Relaxed point defects in Ra2InTaO6 (Fm-3m)

Each is one defect in a periodic cell, named by the atoms that it adds and removes. Nearby atoms may have rearranged, and its site needn't be the most stable one. Unless it was free, the lattice is the bulk crystal's, which may come from another functional.

One interstitial H atom (HIn4O24Ra8Ta4, net moment 1 μB), relaxed in r2SCAN with the lattice free:
41
Lattice="0 0 -8.4127 8.5624 -0.0458 0 0.0458 -8.4147 0" pbc="T T T"
O 4.377 -8.412 -6.428
O 8.573 -4.202 -6.41
Ra 2.141 -6.271 -6.289
Ra 6.451 -6.286 -6.301
Ra 2.132 -2.113 -6.298
Ra 6.432 -2.141 -6.308
O 8.539 -8.443 -6.194
O 4.265 -4.226 -6.23
O 2.06 -8.382 -4.226
In 4.329 -8.416 -4.226
O 6.557 -8.427 -4.226
Ta 8.581 -8.438 -4.226
O 8.584 -6.41 -4.226
O 4.282 -6.217 -4.226
O 2.259 -4.227 -4.226
Ta 4.281 -4.212 -4.226
O 6.298 -4.215 -4.226
In 8.567 -4.22 -4.226
O 4.262 -2.211 -4.226
O 8.569 -2.036 -4.226
O 8.539 -8.443 -2.259
Ra 2.141 -6.271 -2.164
Ra 6.451 -6.286 -2.152
O 4.265 -4.226 -2.223
Ra 2.132 -2.113 -2.154
Ra 6.432 -2.141 -2.145
O 4.377 -8.412 -2.025
O 8.573 -4.202 -2.043
O 6.387 -8.388 -0.02
In 8.464 -8.407 -0.02
H 1.872 -8.016 -0.02
O 4.205 -6.459 -0.02
O 8.41 -6.132 -0.02
O 2.017 -4.177 -0.02
In 4.291 -4.211 -0.02
O 6.499 -4.208 -0.02
Ta 8.55 -4.199 -0.02
O 8.472 -2.213 -0.02
O 4.427 -2.032 -0.02
O 2.455 -0.391 -0.02
Ta 4.431 -0.024 -0.02
